Relaxed crystal structures

CsEuF3 (Pm-3m), relaxed in PBE:
{"group": "Pm-3m", "cell": {"a": 4.84}, "sites": [["Cs", "1a", 0, 0, 0], ["Eu", "1b", 0.5, 0.5, 0.5], ["F", "3c", 0, 0.5, 0.5]]}

Cs2KEuF6 (Fm-3m), relaxed in PBE:
{"group": "Fm-3m", "cell": {"a": 9.699}, "sites": [["Cs", "8c", 0.25, 0.25, 0.25], ["K", "4b", 0.5, 0.5, 0.5], ["Eu", "4a", 0, 0, 0], ["F", "24e", 0.2311, 0, 0]]}

EuZrF6 (Fm-3m), relaxed in PBE:
{"group": "Fm-3m", "cell": {"a": 8.926}, "sites": [["Eu", "4a", 0, 0, 0], ["Zr", "4b", 0.5, 0.5, 0.5], ["F", "24e", 0.2721, 0, 0]]}

Cs4EuMgTe4 (I222), relaxed in PBE:
{"group": "I222", "cell": {"a": 8.355, "b": 15.528, "c": 7.676}, "sites": [["Eu", "2a", 0, 0, 0], ["Mg", "2c", 0, 0, 0.5], ["Te", "8k", 0.1959, 0.1045, 0.2746], ["Cs", "8k", 0.1603, 0.3536, 0.2475]]}

K4CaEuTe4 (I222), relaxed in PBE:
{"group": "I222", "cell": {"a": 8.561, "b": 13.73, "c": 7.704}, "sites": [["Eu", "2a", 0, 0, 0], ["Ca", "2c", 0, 0, 0.5], ["Te", "8k", 0.2258, 0.1086, 0.2578], ["K", "8k", 0.1337, 0.356, 0.2427]]}

Cs3EuAlTe4 (P1), relaxed in PBE:
{"group": "P1", "cell": {"a": 8.203, "b": 9.463, "c": 7.453, "alpha": 60.07, "beta": 87.26, "gamma": 69.43}, "sites": [["Eu", "1a", 0, 0, 0], ["Al", "1a", 0.0467, -0.0305, 0.5071], ["Te", "1a", 0.1872, 0.1493, 0.1778], ["Te", "1a", 0.9583, 0.7422, 0.4529], ["Te", "1a", 0.7805, 0.2067, 0.548], ["Te", "1a", 0.2872, 0.7709, 0.8576], ["Cs", "1a", 0.8513, 0.6027, 1.0007], ["Cs", "1a", 0.2972, 0.2581, 0.5752], ["Cs", "1a", 0.5098, 0.6786, 0.4472]]}

Cs4EuBeTe4 (I222), relaxed in PBE:
{"group": "I222", "cell": {"a": 8.08, "b": 15.3, "c": 7.563}, "sites": [["Eu", "2a", 0, 0, 0], ["Be", "2c", 0, 0, 0.5], ["Te", "8k", 0.1795, 0.0995, 0.3004], ["Cs", "8k", 0.1611, 0.3538, 0.2514]]}

Cs2EuMg2Te4 (Ima2), relaxed in PBE:
{"group": "Ima2", "cell": {"a": 16.548, "b": 7.337, "c": 12.692}, "sites": [["Mg", "4a", 0, 0, 0], ["Eu", "4a", 0, 0, 0.2947], ["Mg", "4a", 0, 0, 0.7283], ["Te", "8c", 0.0966, 0.7643, 0.1256], ["Te", "8c", 0.1125, 0.178, 0.8674], ["Cs", "4b", 0.25, 0.7516, 0.3764], ["Cs", "4b", 0.25, 0.2427, 0.6175]]}
